Relaxed structures from a DFT study of B on Ge's site next to a vacancy of Si in SiGe (F-43m); an ordered alloy

They can include metastable forms, forms that only their symmetry keeps from distorting, and reference structures, such as a clean host or a free molecule. Many lattices were held, and may come from another functional. Learned potentials proposed many of the starting structures, and made any amorphous part.

A supercell with the defect (1 B, 107 Ge and 107 Si atoms, charge -1, net moment 2 μB), relaxed in HSE06:
215
Lattice="-0.0001 0 -16.6403 16.6402 0 0.0001 0 -16.6402 0" pbc="T T T"
Ge 8.334 -13.881 -16.621
Ge 5.556 -11.103 -16.637
B 10.776 -16.323 -16.324
Si 12.308 -15.374 -15.377
Si 9.827 -1.214 -15.376
Si 1.374 -15.26 -15.261
Si 4.152 -12.478 -15.255
Si 15.212 -12.523 -15.267
Si 1.37 -9.711 -15.261
Si 6.931 -9.699 -15.255
Si 12.478 -9.705 -15.256
Si 4.165 -6.917 -15.261
Si 9.713 -6.921 -15.261
Si 15.243 -6.916 -15.262
Si 1.37 -4.15 -15.262
Si 6.976 -4.118 -15.267
Si 12.497 -4.092 -15.323
Si 4.158 -1.384 -15.256
Si 15.185 -1.404 -15.322
Si 6.926 -15.245 -15.245
Si 9.698 -12.473 -15.245
Ge 8.338 -16.622 -13.885
Ge 5.532 -13.859 -13.86
Ge 11.075 -13.885 -13.886
Ge 16.623 -13.875 -13.876
Ge 2.761 -11.091 -13.869
Ge 8.312 -11.079 -13.86
Ge 13.861 -11.103 -13.878
Ge 5.544 -8.308 -13.869
Ge 11.093 -8.311 -13.871
Ge 16.627 -8.312 -13.877
Ge 2.765 -5.534 -13.877
Ge 8.328 -5.53 -13.876
Ge 13.85 -5.509 -13.9
Ge 5.556 -2.768 -13.878
Ge 16.603 -2.756 -13.9
Ge 11.098 -2.709 -13.935
Ge 2.765 0 -13.871
Ge 13.803 -0.005 -13.935
Si 4.152 -15.255 -12.478
Si 15.212 -15.267 -12.525
Si 9.699 -15.246 -12.473
Si 1.374 -12.484 -12.486
Si 6.93 -12.477 -12.477
Si 12.478 -12.496 -12.497
Si 4.157 -9.704 -12.483
Si 9.708 -9.699 -12.478
Si 15.247 -9.708 -12.489
Si 1.383 -6.93 -12.489
Si 6.938 -6.921 -12.486
Si 12.48 -6.913 -12.499
Si 4.161 -4.154 -12.489
Si 15.245 -4.152 -12.497
Si 9.72 -4.118 -12.525
Si 1.366 -1.387 -12.499
Si 6.949 -1.384 -12.497
Si 12.477 -1.384 -12.493
Ge 5.559 -16.635 -11.104
Ge 2.762 -13.868 -11.091
Ge 8.313 -13.86 -11.079
Ge 13.861 -13.878 -11.105
Ge 5.543 -11.09 -11.09
Ge 11.089 -11.106 -11.104
Ge 16.633 -11.093 -11.096
Ge 2.77 -8.317 -11.096
Ge 8.321 -8.309 -11.091
Ge 13.86 -8.313 -11.109
Ge 5.547 -5.539 -11.096
Ge 11.093 -5.521 -11.118
Ge 16.633 -5.54 -11.108
Ge 2.766 -2.766 -11.109
Ge 8.331 -2.768 -11.105
Ge 13.862 -2.769 -11.1
Ge 11.093 0 -11.096
Ge 16.614 0 -11.118
Si 1.37 -15.26 -9.713
Si 6.934 -15.256 -9.698
Si 12.478 -15.256 -9.705
Si 4.158 -12.483 -9.704
Si 9.709 -12.481 -9.698
Si 15.247 -12.488 -9.711
Si 1.384 -9.708 -9.709
Si 6.936 -9.704 -9.704
Si 12.479 -9.711 -9.713
Si 4.161 -6.931 -9.709
Si 9.713 -6.917 -9.713
Si 15.251 -6.933 -9.716
Si 1.386 -4.158 -9.716
Si 6.941 -4.154 -9.711
Si 12.479 -4.155 -9.71
Si 4.165 -1.386 -9.713
Si 9.71 -1.385 -9.705
Si 15.248 -1.386 -9.71
Ge 5.545 -13.869 -8.309
Ge 11.094 -13.874 -8.308
Ge 16.628 -13.875 -8.314
Ge 2.771 -11.095 -8.318
Ge 8.322 -11.092 -8.309
Ge 13.86 -11.107 -8.316
Ge 5.548 -8.317 -8.318
Ge 11.094 -8.32 -8.32
Ge 16.637 -8.321 -8.323
Ge 2.775 -5.544 -8.323
Ge 8.328 -5.535 -8.314
Ge 13.867 -5.547 -8.325
Ge 0 -2.773 -8.325
Ge 5.561 -2.767 -8.316
Ge 11.098 -2.768 -8.313
Ge 2.773 0 -8.32
Ge 8.327 0 -8.308
Ge 13.862 -0.005 -8.313
Si 4.168 -15.261 -6.917
Si 9.717 -15.264 -6.916
Si 15.244 -15.26 -6.918
Si 1.385 -12.487 -6.932
Si 6.94 -12.487 -6.921
Si 12.481 -12.498 -6.915
Si 4.162 -9.709 -6.932
Si 9.714 -9.714 -6.917
Si 15.252 -9.714 -6.936
Si 1.388 -6.935 -6.936
Si 6.94 -6.931 -6.932
Si 12.481 -6.929 -6.93
Si 4.167 -4.158 -6.936
Si 9.713 -4.151 -6.918
Si 15.254 -4.161 -6.936
Si 1.382 -1.388 -6.93
Si 6.951 -1.388 -6.915
Si 12.483 -1.389 -6.916
Ge 2.768 -13.875 -5.537
Ge 8.33 -13.877 -5.529
Ge 13.852 -13.897 -5.511
Ge 5.549 -11.095 -5.541
Ge 11.094 -11.119 -5.521
Ge 16.636 -11.104 -5.543
Ge 2.775 -8.322 -5.545
Ge 8.328 -8.315 -5.537
Ge 13.866 -8.325 -5.549
Ge 0.002 -5.549 -5.549
Ge 5.557 -5.542 -5.543
Ge 11.104 -5.53 -5.529
Ge 2.778 -2.773 -5.549
Ge 8.351 -2.758 -5.511
Ge 13.877 -2.783 -5.536
Ge 5.572 -0.001 -5.522
Ge 11.1 -0.006 -5.516
Ge 16.623 -0.01 -5.529
Si 1.373 -15.26 -4.152
Si 4.164 -12.489 -4.154
Si 15.247 -12.493 -4.154
Si 1.387 -9.713 -4.159
Si 6.943 -9.711 -4.155
Si 12.479 -9.71 -4.156
Si 4.166 -6.934 -4.159
Si 9.714 -6.92 -4.152
Si 15.255 -6.937 -4.163
Si 1.391 -4.161 -4.163
Si 6.947 -4.154 -4.154
Si 4.163 -1.386 -4.156
Si 6.979 -15.27 -4.117
Si 12.505 -15.322 -4.089
Si 9.723 -12.526 -4.117
Si 12.475 -4.127 -4.126
Si 9.776 -1.412 -4.089
Si 15.221 -1.381 -4.126
Ge 5.56 -13.879 -2.768
Ge 16.609 -13.894 -2.761
Ge 2.77 -11.106 -2.769
Ge 8.332 -11.106 -2.768
Ge 13.863 -11.098 -2.77
Ge 0.001 -8.324 -2.774
Ge 5.56 -8.317 -2.769
Ge 11.097 -8.315 -2.769
Ge 2.777 -5.548 -2.774
Ge 8.348 -5.515 -2.761
Ge 13.876 -5.54 -2.787
Ge 5.552 -2.77 -2.77
Ge 16.634 -2.782 -2.787
Ge 2.769 -0.004 -2.769
Ge 11.101 -13.936 -2.708
Ge 8.39 -0.008 -2.708
Ge 11.269 -2.652 -2.638
Ge 13.746 -0.176 -2.639
Si 4.159 -15.256 -1.385
Si 15.193 -15.314 -1.405
Si 1.369 -12.495 -1.387
Si 6.948 -12.494 -1.385
Si 12.478 -12.49 -1.385
Si 4.164 -9.71 -1.386
Si 9.709 -9.706 -1.385
Si 15.249 -9.708 -1.386
Si 1.381 -6.927 -1.389
Si 6.948 -6.916 -1.387
Si 12.482 -6.918 -1.39
Si 4.162 -4.155 -1.386
Si 9.767 -4.099 -1.405
Si 15.221 -4.128 -1.388
Si 1.371 -1.388 -1.39
Si 6.943 -1.385 -1.385
Si 9.825 -15.372 -1.211
Ge 13.74 -2.647 -0.181
Ge 2.765 -13.871 0
Ge 13.805 -13.931 -0.007
Ge 11.093 -11.096 0.001
Ge 16.615 -11.116 0
Ge 2.771 -8.318 -0.001
Ge 8.324 -8.312 0
Ge 13.861 -8.313 -0.005
Ge 5.57 -5.521 0
Ge 11.095 -5.521 -0.004
Ge 16.621 -5.528 -0.014
Ge 2.767 -2.768 -0.005
Ge 8.384 -2.711 -0.007
Ge 5.55 0.001 0.001
Ge 16.615 -0.001 -0.004

A supercell with the defect (1 B, 107 Ge and 107 Si atoms, charge -1), relaxed in HSE06:
215
Lattice="-0.0001 0 -16.6403 16.6402 0 0.0001 0 -16.6402 0" pbc="T T T"
Ge 8.336 -13.883 -16.621
Ge 5.558 -11.105 -16.637
Ge 11.147 -5.479 -16.631
Ge 16.572 -0.054 -16.631
B 10.773 -16.32 -16.313
Si 12.301 -15.387 -15.352
Si 9.84 -1.208 -15.352
Si 1.347 -15.277 -15.277
Si 4.143 -12.483 -15.262
Si 15.206 -12.544 -15.279
Si 1.374 -9.724 -15.264
Si 6.936 -9.689 -15.262
Si 12.481 -9.703 -15.264
Si 4.177 -6.92 -15.264
Si 9.73 -6.894 -15.277
Si 6.997 -4.112 -15.279
Si 12.577 -4.091 -15.287
Si 15.184 -1.483 -15.288
Si 4.156 -1.387 -15.264
Si 6.927 -15.246 -15.245
Si 9.7 -12.473 -15.245
Si 15.254 -6.921 -15.248
Si 1.374 -4.16 -15.248
Ge 8.339 -16.617 -13.875
Ge 5.526 -13.86 -13.867
Ge 11.07 -13.886 -13.875
Ge 16.619 -13.886 -13.879
Ge 2.762 -11.097 -13.868
Ge 8.313 -11.073 -13.867
Ge 13.859 -11.114 -13.889
Ge 5.55 -8.308 -13.868
Ge 11.102 -8.297 -13.885
Ge 16.636 -8.327 -13.877
Ge 2.781 -5.542 -13.877
Ge 8.339 -5.525 -13.879
Ge 13.864 -5.527 -13.865
Ge 5.567 -2.765 -13.889
Ge 16.62 -2.77 -13.866
Ge 11.122 -2.724 -13.933
Ge 2.75 -0.008 -13.885
Ge 13.817 -0.028 -13.933
Si 4.139 -15.257 -12.493
Si 15.21 -15.276 -12.525
Si 9.693 -15.24 -12.462
Si 1.372 -12.493 -12.489
Si 6.924 -12.471 -12.485
Si 12.477 -12.494 -12.497
Si 4.159 -9.705 -12.484
Si 9.711 -9.686 -12.493
Si 15.25 -9.725 -12.496
Si 1.394 -6.94 -12.491
Si 6.946 -6.918 -12.489
Si 12.49 -6.929 -12.485
Si 4.179 -4.156 -12.496
Si 15.264 -4.171 -12.473
Si 9.729 -4.117 -12.525
Si 1.382 -1.397 -12.485
Si 6.948 -1.383 -12.496
Si 12.48 -1.387 -12.483
Ge 5.542 -16.636 -11.114
Ge 2.758 -13.873 -11.094
Ge 13.864 -13.878 -11.11
Ge 8.302 -13.848 -11.082
Ge 5.543 -11.089 -11.09
Ge 11.089 -11.089 -11.115
Ge 16.634 -11.104 -11.096
Ge 2.775 -8.321 -11.092
Ge 8.326 -8.304 -11.095
Ge 13.866 -8.338 -11.106
Ge 0.013 -5.559 -11.092
Ge 5.557 -5.539 -11.096
Ge 11.098 -5.526 -11.12
Ge 2.791 -2.772 -11.106
Ge 8.331 -2.77 -11.11
Ge 13.87 -2.777 -11.1
Ge 11.092 0.001 -11.096
Ge 16.619 -0.004 -11.119
Si 1.369 -15.264 -9.711
Si 12.476 -15.251 -9.711
Si 6.912 -15.248 -9.711
Si 4.152 -12.484 -9.706
Si 9.701 -12.458 -9.711
Si 15.245 -12.491 -9.708
Si 1.385 -9.713 -9.708
Si 6.937 -9.699 -9.706
Si 12.48 -9.712 -9.705
Si 15.26 -6.955 -9.718
Si 4.167 -6.931 -9.708
Si 9.717 -6.916 -9.711
Si 1.408 -4.166 -9.717
Si 6.945 -4.151 -9.707
Si 12.483 -4.16 -9.714
Si 4.165 -1.386 -9.704
Si 9.704 -1.383 -9.711
Si 15.253 -1.389 -9.714
Ge 8.305 -16.634 -8.336
Ge 5.532 -13.866 -8.305
Ge 11.087 -13.851 -8.336
Ge 16.628 -13.879 -8.313
Ge 2.768 -11.098 -8.315
Ge 8.319 -11.079 -8.305
Ge 13.861 -11.106 -8.31
Ge 0.001 -8.336 -8.312
Ge 5.551 -8.315 -8.315
Ge 11.097 -8.311 -8.309
Ge 13.872 -5.563 -8.342
Ge 2.789 -5.547 -8.312
Ge 8.332 -5.535 -8.313
Ge 0.015 -2.778 -8.342
Ge 5.559 -2.767 -8.309
Ge 11.097 -2.77 -8.329
Ge 2.764 -0.004 -8.308
Ge 13.863 -0.003 -8.328
Si 9.687 -15.234 -6.968
Si 15.277 -4.184 -6.971
Si 4.156 -15.26 -6.909
Si 15.239 -15.265 -6.923
Si 1.379 -12.49 -6.927
Si 6.929 -12.476 -6.922
Si 12.47 -12.491 -6.923
Si 4.161 -9.708 -6.93
Si 9.714 -9.703 -6.91
Si 15.25 -9.718 -6.921
Si 1.395 -6.942 -6.93
Si 6.943 -6.926 -6.927
Si 12.491 -6.919 -6.92
Si 4.171 -4.156 -6.92
Si 9.719 -4.146 -6.924
Si 1.372 -1.397 -6.919
Si 6.944 -1.377 -6.922
Si 12.48 -1.386 -6.937
Ge 11.065 -16.61 -5.594
Ge 13.898 -2.803 -5.599
Ge 5.566 -16.638 -5.519
Ge 2.752 -13.876 -5.526
Ge 8.32 -13.867 -5.54
Ge 13.848 -13.889 -5.533
Ge 5.542 -11.089 -5.533
Ge 11.092 -11.113 -5.519
Ge 16.633 -11.114 -5.529
Ge 2.78 -8.327 -5.535
Ge 8.33 -8.299 -5.527
Ge 13.87 -8.318 -5.533
Ge 0.008 -5.555 -5.547
Ge 5.567 -5.539 -5.53
Ge 11.112 -5.513 -5.525
Ge 2.771 -2.776 -5.532
Ge 8.344 -2.754 -5.533
Ge 16.605 -0.017 -5.524
Si 12.451 -15.296 -4.155
Si 4.155 -12.489 -4.151
Si 1.384 -9.717 -4.152
Si 6.943 -9.702 -4.151
Si 12.48 -9.708 -4.15
Si 4.17 -6.93 -4.152
Si 9.75 -1.356 -4.156
Si 1.356 -15.275 -4.142
Si 6.97 -15.258 -4.122
Si 9.711 -12.517 -4.123
Si 15.234 -12.509 -4.146
Si 9.729 -6.903 -4.143
Si 15.255 -6.926 -4.148
Si 1.378 -4.162 -4.147
Si 6.963 -4.14 -4.146
Si 12.525 -4.11 -4.143
Si 4.161 -1.386 -4.15
Si 15.202 -1.43 -4.141
Ge 5.55 -13.873 -2.768
Ge 2.75 -11.122 -2.764
Ge 8.327 -11.097 -2.768
Ge 13.859 -11.104 -2.764
Ge 0.002 -8.322 -2.767
Ge 5.576 -8.296 -2.764
Ge 11.107 -8.306 -2.761
Ge 2.775 -5.548 -2.767
Ge 13.898 -5.515 -2.753
Ge 5.558 -2.765 -2.764
Ge 16.608 -2.805 -2.752
Ge 11.384 -2.468 -2.773
Ge 13.558 -0.292 -2.771
Ge 2.759 -0.013 -2.761
Ge 8.383 -16.631 -2.718
Ge 16.528 -13.978 -2.749
Ge 11.085 -13.93 -2.718
Ge 8.432 -5.434 -2.75
Si 15.062 -15.448 -1.396
Si 4.154 -15.259 -1.386
Si 1.326 -12.54 -1.392
Si 6.948 -12.495 -1.385
Si 12.471 -12.499 -1.387
Si 4.168 -9.714 -1.386
Si 9.713 -9.701 -1.386
Si 15.247 -9.709 -1.384
Si 1.386 -6.932 -1.378
Si 6.993 -6.872 -1.392
Si 12.491 -6.904 -1.388
Si 4.163 -4.153 -1.385
Si 9.902 -3.968 -1.395
Si 1.357 -1.397 -1.387
Si 6.952 -1.377 -1.387
Si 15.197 -4.104 -1.302
Si 9.828 -15.375 -1.211
Ge 13.669 -2.577 -0.177
Ge 13.776 -13.959 -0.004
Ge 2.749 -13.884 -0.005
Ge 11.092 -11.097 -0.002
Ge 16.608 -11.128 -0.002
Ge 2.78 -8.326 0
Ge 8.338 -8.295 -0.005
Ge 13.869 -8.303 -0.002
Ge 5.582 -5.514 -0.002
Ge 16.628 -5.534 -0.006
Ge 2.757 -2.775 -0.002
Ge 8.412 -2.682 -0.004
Ge 5.551 0.001 -0.002
